Relaxed surfaces of Cs3Li2GeAs3 (C2/m)

Miller indices refer to the conventional cell with roughly a = 6.5 Å, b = 19.0 Å, c = 8.7 Å, beta = 89.0°. A slab's termination, or an adsorbate's site, needn't be the most stable one. Unless it was free, the lattice is the bulk crystal's, which may come from another functional.

A (001) slab (12 As, 12 Cs, 4 Ge and 8 Li atoms), relaxed in r2SCAN+rVV10:
36
Lattice="6.5308 0 0 -3.2654 9.7365 0 0 0 30.5059" pbc="T T F"
Cs 4.683 0 8.17
Cs 1.681 3.293 8.329
Cs -1.585 6.444 8.329
As 4.957 3.128 9.809
As 1.692 6.608 9.809
As 1.28 0 9.868
Li 3.191 1.59 11.143
Ge -0.077 1.731 11.14
Ge 3.189 8.006 11.14
Li -0.074 8.146 11.143
Li 3.196 4.812 11.151
Li -0.069 4.925 11.151
As 5.077 0 12.409
As 1.433 3.126 12.481
As -1.832 6.61 12.481
Cs 4.732 3.266 13.963
Cs 1.467 6.471 13.963
Cs 1.628 0 14.064
Cs 4.697 0 16.441
Cs 1.593 3.266 16.543
Cs -1.672 6.471 16.543
As 4.892 3.126 18.025
As 1.627 6.61 18.025
As 1.248 0 18.097
Li 3.134 1.59 19.363
Ge -0.129 1.731 19.365
Li 3.129 4.812 19.355
Li -0.136 4.925 19.355
Ge 3.136 8.006 19.365
Li -0.131 8.146 19.363
As 5.045 0 20.638
As 1.368 3.128 20.697
As -1.897 6.608 20.697
Cs 4.644 3.293 22.177
Cs 1.379 6.444 22.177
Cs 1.642 0 22.336

A (001) slab (18 As, 18 Cs, 6 Ge and 12 Li atoms), relaxed in r2SCAN+rVV10 with the first 18 atoms held:
54
Lattice="6.5308 0 0 -3.2654 9.7365 0 0 0 38.7892" pbc="T T F"
Cs 4.7 0 16.473
Cs 1.584 3.266 16.565
Cs -1.682 6.471 16.565
As 4.88 3.147 18.026
As 1.614 6.589 18.026
As 1.259 0 18.11
Li 3.128 1.598 19.395
Ge -0.137 1.743 19.395
Li 3.128 4.803 19.395
Li -0.137 4.934 19.395
Ge 3.128 7.993 19.395
Li -0.137 8.139 19.395
As 4.998 0 20.679
As 1.377 3.147 20.763
As -1.888 6.589 20.763
Cs 4.673 3.266 22.224
Cs 1.408 6.471 22.224
Cs 1.557 0 22.316
Cs 4.683 0 8.17
Cs 1.681 3.293 8.329
Cs -1.585 6.444 8.329
As 4.957 3.128 9.809
As 1.692 6.608 9.809
As 1.28 0 9.868
Li 3.191 1.59 11.143
Ge -0.077 1.731 11.14
Ge 3.189 8.006 11.14
Li -0.074 8.146 11.143
Li 3.196 4.812 11.151
Li -0.069 4.925 11.151
As 5.077 0 12.409
As 1.433 3.126 12.481
As -1.832 6.61 12.481
Cs 4.732 3.266 13.963
Cs 1.467 6.471 13.963
Cs 1.628 0 14.064
Cs 4.629 0 24.725
Cs 1.524 3.266 24.826
Cs -1.741 6.471 24.826
As 4.824 3.126 26.308
As 1.558 6.61 26.308
As 1.179 0 26.38
Li 3.065 1.59 27.647
Ge -0.198 1.731 27.649
Li 3.06 4.812 27.638
Li -0.205 4.925 27.638
Ge 3.068 8.006 27.649
Li -0.2 8.146 27.647
As 4.977 0 28.921
As 1.3 3.128 28.981
As -1.966 6.608 28.981
Cs 4.576 3.293 30.46
Cs 1.311 6.444 30.46
Cs 1.574 0 30.619
